Relaxed structures from a DFT study of Mn on Ni's site at the 1/2⟨110⟩ edge dislocation in Ni (Fm-3m)

They can include metastable forms and reference structures, such as a clean host or a free molecule. Learned potentials proposed many of the starting structures, and made any amorphous part.

The defect in the dipole's cell (MnNi743, net moment 481.1 μB), relaxed in RPBE with the first 504 atoms held:
744
Lattice="39.1815 0 0 0.065 24.6281 2.177 0 0 8.7077" pbc="T T T"
Ni 5.108 1.244 0.644
Ni 7.734 1.296 0.631
Ni 10.379 1.299 0.629
Ni 13.014 1.258 0.639
Ni 28.683 6.847 0.636
Ni 23.668 6.92 0.636
Ni 26.174 6.865 0.636
Ni 31.193 6.863 0.636
Ni 33.701 6.915 0.635
Ni 21.172 7.009 0.636
Ni 36.202 7.001 0.634
Ni 18.698 7.128 0.649
Ni 38.684 7.111 0.64
Ni 33.866 0.796 0.716
Ni 36.464 0.9 0.699
Ni 39.068 1.021 0.682
Ni 2.495 1.144 0.663
Ni 15.633 1.165 0.658
Ni 1.95 7.242 0.672
Ni 16.267 7.271 0.694
Ni 4.35 7.377 0.751
Ni 13.881 7.39 0.792
Ni 6.726 7.414 0.866
Ni 9.112 7.386 0.933
Ni 11.504 7.396 0.901
Ni 17.029 3.124 1.344
Ni 3.725 3.226 1.322
Ni 14.4 3.247 1.309
Ni 6.372 3.305 1.284
Ni 9.052 3.316 1.261
Ni 11.738 3.307 1.273
Ni 32.53 2.794 1.404
Ni 35.106 2.874 1.392
Ni 37.691 2.981 1.375
Ni 1.107 3.103 1.352
Ni 24.971 8.947 1.364
Ni 27.45 8.913 1.356
Ni 29.931 8.911 1.356
Ni 32.411 8.943 1.363
Ni 22.498 9.021 1.375
Ni 34.887 9.013 1.372
Ni 20.04 9.131 1.393
Ni 37.35 9.117 1.386
Ni 0.614 9.246 1.412
Ni 17.6 9.268 1.424
Ni 34.765 15.207 1.408
Ni 3.046 9.382 1.454
Ni 15.171 9.404 1.471
Ni 5.475 9.473 1.51
Ni 12.743 9.474 1.529
Ni 37.196 15.342 1.452
Ni 0.458 15.472 1.48
Ni 2.919 15.581 1.495
Ni 15.308 15.595 1.495
Ni 5.393 15.655 1.505
Ni 7.874 15.692 1.512
Ni 10.355 15.694 1.513
Ni 12.835 15.663 1.506
Ni 7.901 9.487 1.557
Ni 10.321 9.48 1.565
Ni 7.706 5.32 1.839
Ni 10.4 5.315 1.826
Ni 4.979 5.29 1.928
Ni 13.115 5.297 1.888
Ni 18.449 5.08 2.047
Ni 2.304 5.186 2.016
Ni 15.824 5.208 1.991
Ni 26.131 4.813 2.101
Ni 28.675 4.793 2.104
Ni 31.219 4.811 2.102
Ni 23.583 4.872 2.093
Ni 33.765 4.868 2.095
Ni 21.026 4.964 2.076
Ni 36.318 4.956 2.081
Ni 38.884 5.065 2.058
Ni 31.156 10.986 2.083
Ni 33.618 11.035 2.101
Ni 36.073 11.129 2.122
Ni 38.519 11.255 2.146
Ni 6.521 23.87 2.143
Ni 9.123 23.899 2.14
Ni 11.729 23.88 2.143
Ni 1.777 11.389 2.175
Ni 16.441 11.41 2.183
Ni 4.22 11.498 2.208
Ni 13.998 11.509 2.219
Ni 6.668 11.551 2.242
Ni 35.863 17.345 2.189
Ni 38.304 17.478 2.225
Ni 1.602 17.592 2.234
Ni 4.101 17.68 2.233
Ni 6.608 17.737 2.232
Ni 11.627 17.743 2.233
Ni 14.134 17.693 2.233
Ni 9.118 17.758 2.233
Ni 35.293 23.446 2.207
Ni 37.903 23.568 2.189
Ni 1.325 23.69 2.171
Ni 3.924 23.797 2.155
Ni 14.329 23.814 2.152
Ni 9.111 11.559 2.261
Ni 11.552 11.55 2.251
Ni 1.19 1.083 2.85
Ni 3.801 1.199 2.83
Ni 14.324 1.217 2.825
Ni 6.419 1.277 2.813
Ni 9.055 1.302 2.806
Ni 11.7 1.285 2.81
Ni 29.938 6.85 2.813
Ni 24.92 6.888 2.813
Ni 27.428 6.852 2.813
Ni 32.447 6.885 2.813
Ni 22.418 6.961 2.812
Ni 34.953 6.954 2.812
Ni 19.931 7.065 2.817
Ni 37.446 7.053 2.812
Ni 0.732 7.174 2.829
Ni 17.476 7.196 2.843
Ni 34.812 13.142 2.85
Ni 35.164 0.845 2.885
Ni 37.765 0.959 2.868
Ni 3.156 7.313 2.882
Ni 15.07 7.342 2.914
Ni 37.253 13.266 2.881
Ni 0.512 13.399 2.909
Ni 2.961 13.516 2.931
Ni 15.26 13.531 2.935
Ni 5.305 19.762 2.947
Ni 7.85 19.805 2.942
Ni 10.393 19.809 2.942
Ni 12.938 19.773 2.947
Ni 5.539 7.412 2.986
Ni 12.693 7.405 3.028
Ni 5.42 13.593 2.951
Ni 7.882 13.627 2.967
Ni 10.342 13.628 2.97
Ni 12.802 13.6 2.956
Ni 36.792 19.465 3.01
Ni 0.195 19.583 2.977
Ni 2.755 19.685 2.958
Ni 7.917 7.398 3.088
Ni 10.31 7.385 3.107
Ni 7.709 3.316 3.446
Ni 10.396 3.313 3.439
Ni 38.988 3.041 3.541
Ni 18.335 3.058 3.535
Ni 2.413 3.166 3.515
Ni 15.718 3.189 3.505
Ni 5.044 3.275 3.48
Ni 13.074 3.287 3.467
Ni 26.21 8.926 3.536
Ni 28.69 8.908 3.532
Ni 31.171 8.923 3.536
Ni 23.733 8.979 3.546
Ni 33.65 8.973 3.544
Ni 31.243 2.767 3.585
Ni 33.817 2.83 3.576
Ni 36.397 2.925 3.561
Ni 21.267 9.072 3.56
Ni 36.121 9.061 3.555
Ni 18.818 9.197 3.583
Ni 38.576 9.179 3.574
Ni 1.832 9.315 3.608
Ni 16.385 9.34 3.623
Ni 35.98 15.273 3.609
Ni 38.416 15.409 3.645
Ni 3.975 21.765 3.647
Ni 6.55 21.832 3.638
Ni 11.697 21.841 3.638
Ni 14.274 21.78 3.647
Ni 9.123 21.859 3.636
Ni 4.26 9.437 3.658
Ni 13.957 9.45 3.677
Ni 6.689 9.487 3.714
Ni 9.111 9.482 3.743
Ni 11.531 9.481 3.729
Ni 1.686 15.53 3.666
Ni 4.155 15.623 3.677
Ni 14.072 15.634 3.678
Ni 6.633 15.678 3.686
Ni 9.115 15.697 3.69
Ni 11.595 15.683 3.687
Ni 35.373 21.423 3.711
Ni 37.983 21.548 3.684
Ni 1.394 21.666 3.663
Ni 9.055 5.318 4.001
Ni 11.751 5.312 4.023
Ni 6.346 5.315 4.052
Ni 14.48 5.262 4.12
Ni 19.742 5.019 4.241
Ni 37.598 5.008 4.248
Ni 0.997 5.125 4.218
Ni 17.145 5.144 4.201
Ni 3.63 5.245 4.156
Ni 24.858 4.838 4.275
Ni 27.404 4.798 4.28
Ni 29.947 4.797 4.28
Ni 32.491 4.835 4.277
Ni 22.306 4.915 4.263
Ni 35.04 4.909 4.266
Ni 32.387 11.005 4.269
Ni 34.847 11.077 4.288
Ni 37.297 11.19 4.31
Ni 0.557 11.322 4.337
Ni 17.661 11.343 4.344
Ni 34.66 17.274 4.329
Ni 2.625 23.747 4.339
Ni 5.222 23.839 4.325
Ni 15.63 23.765 4.337
Ni 7.821 23.89 4.318
Ni 10.426 23.895 4.318
Ni 13.029 23.852 4.323
Ni 2.998 11.449 4.368
Ni 5.444 11.532 4.402
Ni 12.774 11.536 4.413
Ni 15.22 11.467 4.377
Ni 7.89 11.559 4.431
Ni 10.331 11.557 4.436
Ni 37.078 17.414 4.389
Ni 0.359 17.538 4.409
Ni 2.849 17.64 4.411
Ni 5.354 17.713 4.409
Ni 12.881 17.723 4.41
Ni 7.863 17.752 4.409
Ni 10.373 17.755 4.41
Ni 33.986 23.393 4.394
Ni 36.598 23.506 4.375
Ni 39.206 23.63 4.357
Ni 39.068 1.021 5.036
Ni 2.495 1.144 5.017
Ni 5.109 1.244 4.998
Ni 15.633 1.165 5.012
Ni 7.734 1.296 4.985
Ni 10.379 1.299 4.983
Ni 13.014 1.258 4.993
Ni 28.683 6.847 4.99
Ni 23.668 6.92 4.989
Ni 26.174 6.865 4.99
Ni 31.193 6.863 4.99
Ni 33.701 6.915 4.989
Ni 21.172 7.009 4.99
Ni 36.202 7.001 4.988
Ni 18.698 7.128 5.003
Ni 38.684 7.111 4.994
Ni 1.95 7.242 5.026
Ni 16.267 7.271 5.048
Ni 33.589 13.097 5.01
Ni 36.033 13.2 5.043
Ni 33.866 0.796 5.069
Ni 36.464 0.9 5.053
Ni 4.35 7.376 5.105
Ni 13.881 7.39 5.146
Ni 38.473 13.333 5.073
Ni 1.735 13.461 5.097
Ni 4.189 13.56 5.118
Ni 6.651 13.615 5.137
Ni 9.112 13.63 5.148
Ni 11.572 13.618 5.142
Ni 14.032 13.571 5.123
Ni 1.477 19.636 5.143
Ni 4.031 19.727 5.128
Ni 14.212 19.741 5.128
Ni 6.578 19.788 5.12
Ni 9.122 19.812 5.119
Ni 11.665 19.796 5.121
Ni 6.726 7.414 5.22
Ni 35.48 19.403 5.214
Ni 38.089 19.525 5.168
Ni 9.112 7.386 5.287
Ni 11.504 7.395 5.255
Ni 6.372 3.305 5.638
Ni 9.051 3.316 5.615
Ni 11.738 3.307 5.626
Ni 35.106 2.874 5.746
Ni 37.691 2.981 5.728
Ni 1.107 3.103 5.706
Ni 17.029 3.124 5.698
Ni 3.725 3.226 5.675
Ni 14.4 3.247 5.663
Ni 24.971 8.947 5.717
Ni 27.45 8.913 5.71
Ni 29.931 8.911 5.71
Ni 32.411 8.943 5.716
Ni 22.498 9.021 5.729
Ni 34.887 9.013 5.726
Ni 20.04 9.131 5.746
Ni 37.35 9.117 5.739
Ni 32.53 2.794 5.758
Ni 0.614 9.246 5.765
Ni 17.6 9.268 5.778
Ni 3.046 9.382 5.808
Ni 15.171 9.404 5.825
Ni 34.765 15.207 5.761
Ni 37.196 15.342 5.806
Ni 0.458 15.472 5.834
Ni 2.919 15.581 5.849
Ni 15.308 15.595 5.849
Ni 0.1 21.609 5.85
Ni 2.686 21.719 5.832
Ni 5.263 21.803 5.819
Ni 12.985 21.815 5.818
Ni 7.837 21.851 5.813
Ni 10.41 21.855 5.814
Ni 5.475 9.473 5.864
Ni 7.901 9.487 5.911
Ni 10.321 9.48 5.919
Ni 12.743 9.474 5.883
Ni 5.393 15.655 5.858
Ni 7.874 15.692 5.866
Ni 10.355 15.694 5.867
Ni 12.835 15.663 5.86
Ni 36.681 21.485 5.874
Ni 7.706 5.32 6.193
Ni 10.4 5.315 6.18
Ni 13.115 5.297 6.241
Ni 15.824 5.208 6.345
Ni 4.98 5.29 6.282
Ni 23.583 4.872 6.447
Ni 33.765 4.868 6.449
Ni 21.026 4.964 6.43
Ni 36.318 4.956 6.435
Ni 18.449 5.08 6.401
Ni 38.884 5.065 6.412
Ni 2.304 5.186 6.37
Ni 31.156 10.986 6.437
Ni 26.131 4.813 6.455
Ni 28.675 4.793 6.458
Ni 31.219 4.811 6.456
Ni 33.618 11.035 6.455
Ni 36.073 11.129 6.476
Ni 38.519 11.255 6.5
Ni 1.777 11.389 6.529
Ni 16.441 11.41 6.537
Ni 35.863 17.345 6.543
Ni 37.903 23.568 6.542
Ni 1.325 23.69 6.525
Ni 3.924 23.797 6.508
Ni 14.329 23.814 6.506
Ni 6.521 23.87 6.497
Ni 9.123 23.899 6.494
Ni 11.729 23.88 6.496
Ni 4.22 11.498 6.562
Ni 13.998 11.509 6.572
Ni 6.668 11.551 6.596
Ni 9.111 11.559 6.614
Ni 11.552 11.55 6.605
Ni 38.304 17.478 6.579
Ni 1.602 17.592 6.588
Ni 4.101 17.68 6.587
Ni 6.608 17.737 6.586
Ni 11.627 17.743 6.587
Ni 14.134 17.693 6.587
Ni 9.118 17.758 6.587
Ni 35.293 23.446 6.561
Ni 35.164 0.845 7.239
Ni 37.765 0.959 7.222
Ni 1.19 1.083 7.204
Ni 3.801 1.199 7.184
Ni 14.324 1.217 7.179
Ni 6.419 1.277 7.167
Ni 9.056 1.302 7.16
Ni 11.699 1.285 7.164
Ni 29.938 6.85 7.167
Ni 24.92 6.888 7.167
Ni 27.428 6.852 7.167
Ni 32.447 6.885 7.167
Ni 22.418 6.961 7.166
Ni 34.953 6.954 7.166
Ni 19.931 7.065 7.171
Ni 37.446 7.053 7.167
Ni 0.732 7.174 7.183
Ni 17.476 7.196 7.197
Ni 3.156 7.313 7.236
Ni 34.812 13.142 7.204
Ni 37.253 13.266 7.235
Ni 15.07 7.342 7.268
Ni 5.539 7.412 7.34
Ni 0.512 13.399 7.263
Ni 2.961 13.516 7.285
Ni 15.26 13.531 7.289
Ni 5.42 13.593 7.305
Ni 7.882 13.627 7.321
Ni 10.342 13.628 7.324
Ni 12.802 13.6 7.31
Ni 0.195 19.583 7.331
Ni 2.755 19.685 7.312
Ni 5.305 19.762 7.3
Ni 7.85 19.805 7.296
Ni 10.393 19.809 7.296
Ni 12.938 19.773 7.301
Ni 7.917 7.398 7.442
Ni 12.694 7.405 7.382
Ni 36.792 19.465 7.364
Ni 10.31 7.385 7.461
Ni 5.044 3.275 7.834
Ni 7.709 3.316 7.8
Ni 10.396 3.314 7.793
Ni 13.074 3.287 7.821
Ni 31.243 2.767 7.939
Ni 33.817 2.83 7.93
Ni 36.397 2.925 7.915
Ni 38.988 3.041 7.895
Ni 18.335 3.058 7.889
Ni 2.413 3.167 7.869
Ni 15.718 3.19 7.859
Ni 26.21 8.926 7.89
Ni 28.69 8.908 7.886
Ni 31.171 8.923 7.89
Ni 23.733 8.979 7.9
Ni 33.65 8.973 7.898
Ni 21.267 9.072 7.914
Ni 36.121 9.061 7.909
Ni 18.818 9.197 7.937
Ni 38.576 9.179 7.928
Ni 1.832 9.315 7.962
Ni 16.385 9.34 7.977
Ni 4.26 9.437 8.012
Ni 13.957 9.45 8.031
Ni 35.98 15.273 7.963
Ni 38.416 15.409 7.999
Ni 1.686 15.53 8.02
Ni 4.155 15.623 8.031
Ni 14.072 15.634 8.032
Ni 6.633 15.678 8.04
Ni 9.115 15.697 8.045
Ni 11.595 15.683 8.042
Ni 37.984 21.548 8.038
Ni 1.394 21.666 8.017
Ni 3.975 21.765 8.001
Ni 6.55 21.832 7.992
Ni 11.697 21.841 7.992
Ni 14.274 21.78 8.001
Ni 9.123 21.859 7.99
Ni 6.689 9.487 8.068
Ni 9.111 9.482 8.098
Ni 11.531 9.481 8.083
Ni 35.373 21.423 8.065
Ni 6.346 5.315 8.406
Ni 9.054 5.318 8.355
Ni 11.751 5.312 8.377
Ni 3.63 5.245 8.51
Ni 14.48 5.262 8.474
Ni 24.858 4.838 8.629
Ni 27.404 4.798 8.634
Ni 29.947 4.797 8.635
Ni 32.491 4.835 8.631
Ni 22.306 4.915 8.617
Ni 35.04 4.909 8.62
Ni 19.742 5.019 8.595
Ni 37.598 5.008 8.602
Ni 0.997 5.125 8.572
Ni 17.145 5.144 8.556
Ni 32.387 11.005 8.623
Ni 34.847 11.077 8.642
Ni 37.297 11.19 8.664
Ni 0.557 11.322 8.691
Ni 17.661 11.343 8.698
Ni 2.998 11.449 8.722
Ni 15.22 11.467 8.731
Ni 34.66 17.274 8.683
Ni 37.078 17.414 8.743
Ni 33.986 23.393 8.749
Ni 36.598 23.506 8.729
Ni 39.206 23.63 8.711
Ni 2.625 23.747 8.694
Ni 5.222 23.839 8.679
Ni 15.63 23.765 8.691
Ni 7.821 23.89 8.672
Ni 10.426 23.895 8.672
Ni 13.029 23.852 8.677
Ni 5.444 11.532 8.757
Ni 12.774 11.536 8.767
Ni 7.89 11.559 8.785
Ni 10.331 11.557 8.79
Ni 0.359 17.538 8.763
Ni 2.85 17.64 8.765
Ni 5.354 17.713 8.763
Ni 12.881 17.723 8.764
Ni 7.863 17.752 8.763
Ni 10.373 17.755 8.764
Ni 33.589 13.097 9.364
Ni 36.033 13.2 9.397
Ni 38.473 13.333 9.427
Ni 1.735 13.461 9.452
Ni 4.189 13.56 9.472
Ni 6.651 13.615 9.491
Ni 9.112 13.63 9.502
Ni 11.572 13.618 9.496
Ni 14.032 13.571 9.477
Ni 38.089 19.525 9.522
Ni 1.477 19.636 9.497
Ni 4.031 19.727 9.482
Ni 14.212 19.741 9.482
Ni 6.578 19.788 9.475
Ni 9.121 19.812 9.473
Ni 11.665 19.796 9.475
Ni 35.48 19.403 9.569
Ni 36.681 21.485 10.228
Ni 0.1 21.609 10.204
Ni 2.686 21.719 10.186
Ni 5.263 21.803 10.173
Ni 12.985 21.815 10.173
Ni 7.837 21.851 10.168
Ni 10.41 21.855 10.168
Ni 26.06 0.733 0.723
Ni 28.669 0.71 0.729
Ni 31.27 0.73 0.726
Ni 23.46 0.804 0.712
Ni 20.855 0.914 0.697
Ni 18.247 1.04 0.679
Ni 25.069 15.128 1.348
Ni 24.807 2.797 1.402
Ni 27.382 2.753 1.408
Ni 29.956 2.752 1.409
Ni 22.227 2.882 1.389
Ni 19.636 2.994 1.37
Ni 32.335 15.126 1.351
Ni 22.638 15.207 1.404
Ni 20.21 15.355 1.45
Ni 17.768 15.489 1.479
Ni 28.702 17.221 1.931
Ni 26.308 17.216 1.975
Ni 31.091 17.192 1.99
Ni 23.775 11.04 2.103
Ni 26.235 10.989 2.083
Ni 28.695 10.974 2.074
Ni 21.321 11.139 2.126
Ni 23.923 17.188 2.108
Ni 33.467 17.216 2.103
Ni 18.879 11.273 2.152
Ni 21.544 17.356 2.183
Ni 19.107 17.494 2.223
Ni 16.631 17.608 2.233
Ni 27.422 23.324 2.242
Ni 30.054 23.309 2.238
Ni 24.773 23.357 2.224
Ni 32.679 23.352 2.227
Ni 22.143 23.468 2.209
Ni 19.537 23.584 2.187
Ni 16.93 23.71 2.169
Ni 16.94 1.104 2.846
Ni 27.478 13.049 2.788
Ni 29.919 13.045 2.788
Ni 25.034 13.069 2.815
Ni 32.365 13.067 2.815
Ni 27.361 0.712 2.902
Ni 29.97 0.713 2.906
Ni 24.76 0.761 2.894
Ni 32.569 0.758 2.899
Ni 22.16 0.852 2.881
Ni 19.553 0.974 2.865
Ni 22.587 13.145 2.851
Ni 20.148 13.279 2.883
Ni 17.709 13.417 2.911
Ni 20.632 19.479 3.009
Ni 18.046 19.6 2.977
Ni 15.487 19.701 2.958
Ni 23.277 19.343 3.096
Ni 34.15 19.347 3.077
Ni 26.053 19.298 3.215
Ni 28.734 19.289 3.218
Ni 31.433 19.288 3.181
Ni 26.28 15.125 3.498
Ni 28.7 15.123 3.477
Ni 31.122 15.116 3.502
Ni 28.668 2.746 3.586
Ni 23.518 2.835 3.573
Ni 26.095 2.769 3.582
Ni 20.934 2.935 3.557
Ni 23.853 15.145 3.564
Ni 33.55 15.156 3.557
Ni 21.426 15.282 3.607
Ni 18.991 15.425 3.644
Ni 16.54 15.546 3.665
Ni 24.706 21.316 3.738
Ni 32.741 21.321 3.747
Ni 22.063 21.431 3.709
Ni 19.451 21.564 3.683
Ni 16.855 21.684 3.663
Ni 27.395 21.297 3.781
Ni 30.074 21.29 3.778
Ni 27.505 17.22 4.117
Ni 29.899 17.21 4.126
Ni 25.122 17.198 4.207
Ni 32.279 17.189 4.222
Ni 25.004 11.009 4.27
Ni 27.465 10.979 4.253
Ni 29.925 10.976 4.253
Ni 22.546 11.084 4.292
Ni 20.099 11.204 4.315
Ni 22.743 17.274 4.325
Ni 20.332 17.427 4.386
Ni 17.873 17.554 4.407
Ni 15.384 17.654 4.41
Ni 26.087 23.322 4.404
Ni 28.734 23.307 4.419
Ni 31.369 23.324 4.411
Ni 23.462 23.397 4.388
Ni 20.844 23.518 4.375
Ni 18.233 23.648 4.355
Ni 20.858 0.91 5.05
Ni 18.248 1.039 5.032
Ni 28.699 13.044 4.96
Ni 23.81 13.098 5.013
Ni 26.257 13.055 4.975
Ni 31.142 13.051 4.976
Ni 21.367 13.21 5.044
Ni 26.06 0.731 5.077
Ni 28.664 0.705 5.08
Ni 31.269 0.73 5.08
Ni 23.46 0.803 5.066
Ni 18.93 13.35 5.075
Ni 16.486 13.479 5.1
Ni 16.765 19.654 5.143
Ni 21.93 19.411 5.215
Ni 19.333 19.541 5.168
Ni 24.656 19.311 5.319
Ni 32.796 19.306 5.307
Ni 27.412 19.289 5.397
Ni 30.078 19.285 5.388
Ni 22.227 2.881 5.742
Ni 19.637 2.994 5.723
Ni 25.068 15.132 5.704
Ni 27.493 15.121 5.658
Ni 29.911 15.118 5.661
Ni 32.336 15.126 5.705
Ni 24.807 2.797 5.756
Ni 27.382 2.752 5.761
Ni 29.955 2.751 5.763
Ni 22.639 15.212 5.763
Ni 20.21 15.355 5.805
Ni 17.768 15.489 5.833
Ni 18.151 21.627 5.85
Ni 15.563 21.736 5.831
Ni 26.043 21.294 5.937
Ni 31.412 21.297 5.942
Ni 23.382 21.367 5.899
Ni 34.061 21.365 5.905
Ni 20.755 21.499 5.875
Ni 28.735 21.294 5.964
Ni 26.315 17.2 6.326
Ni 28.704 17.218 6.287
Ni 31.092 17.193 6.344
Ni 26.235 10.988 6.436
Ni 28.695 10.974 6.428
Ni 23.936 17.221 6.444
Ni 23.774 11.04 6.457
Ni 21.321 11.139 6.479
Ni 18.879 11.273 6.506
Ni 33.467 17.216 6.457
Ni 21.547 17.354 6.542
Ni 19.538 23.584 6.541
Ni 16.93 23.709 6.523
Ni 19.109 17.494 6.578
Ni 16.631 17.608 6.587
Ni 27.403 23.306 6.589
Ni 30.053 23.309 6.593
Ni 24.773 23.361 6.568
Ni 32.679 23.352 6.581
Ni 22.156 23.454 6.559
Ni 27.481 13.043 7.14
Ni 29.92 13.045 7.142
Ni 24.76 0.761 7.25
Ni 22.159 0.855 7.235
Ni 19.553 0.974 7.218
Ni 16.94 1.104 7.199
Ni 22.586 13.146 7.205
Ni 25.034 13.067 7.168
Ni 32.365 13.067 7.169
Ni 20.148 13.279 7.237
Ni 27.363 0.715 7.256
Ni 29.968 0.712 7.257
Ni 32.568 0.758 7.253
Ni 17.709 13.418 7.265
Ni 18.046 19.6 7.331
Ni 15.487 19.701 7.311
Ni 34.151 19.347 7.431
Ni 23.275 19.354 7.422
Ni 20.634 19.479 7.367
Ni 26.032 19.285 7.532
Ni 31.433 19.287 7.533
Ni 28.734 19.287 7.578
Ni 26.288 15.103 7.849
Ni 28.703 15.123 7.831
Ni 28.669 2.747 7.939
Ni 23.518 2.835 7.927
Ni 26.095 2.77 7.936
Ni 20.933 2.936 7.911
Ni 31.123 15.117 7.856
Ni 23.851 15.155 7.909
Ni 33.551 15.156 7.911
Ni 21.424 15.282 7.961
Ni 18.991 15.425 7.998
Ni 16.54 15.546 8.019
Ni 19.451 21.564 8.038
Ni 16.855 21.684 8.016
Ni 24.71 21.329 8.091
Ni 27.379 21.288 8.132
Ni 30.075 21.29 8.134
Ni 32.741 21.321 8.1
Ni 22.071 21.43 8.065
Ni 25.13 17.166 8.544
Ni 27.504 17.218 8.472
Ni 29.9 17.209 8.481
Ni 25.004 11.008 8.624
Ni 27.465 10.977 8.607
Ni 29.925 10.977 8.608
Ni 22.547 11.084 8.645
Ni 32.279 17.189 8.576
Ni 20.099 11.203 8.669
Ni 22.753 17.285 8.68
Ni 20.335 17.428 8.741
Ni 23.464 23.399 8.746
Ni 20.847 23.518 8.726
Ni 18.233 23.648 8.709
Ni 17.873 17.553 8.761
Ni 15.384 17.654 8.764
Ni 26.086 23.326 8.763
Ni 28.728 23.302 8.768
Ni 31.369 23.323 8.765
Ni 28.699 13.046 9.315
Ni 26.258 13.052 9.33
Ni 31.141 13.051 9.33
Ni 23.81 13.1 9.364
Ni 21.366 13.208 9.398
Ni 18.929 13.35 9.429
Ni 16.486 13.479 9.454
Ni 19.325 19.541 9.522
Ni 16.763 19.654 9.497
Ni 21.937 19.417 9.568
Mn 24.662 19.294 9.681
Ni 27.4 19.294 9.745
Ni 30.088 19.286 9.741
Ni 32.797 19.307 9.661
Ni 27.49 15.126 10.012
Ni 29.91 15.119 10.015
Ni 20.754 21.499 10.226
Ni 18.15 21.627 10.204
Ni 15.563 21.736 10.185
Ni 26.059 21.317 10.303
Ni 28.733 21.292 10.312
Ni 31.414 21.298 10.297
Ni 23.376 21.382 10.262
Ni 34.061 21.366 10.259
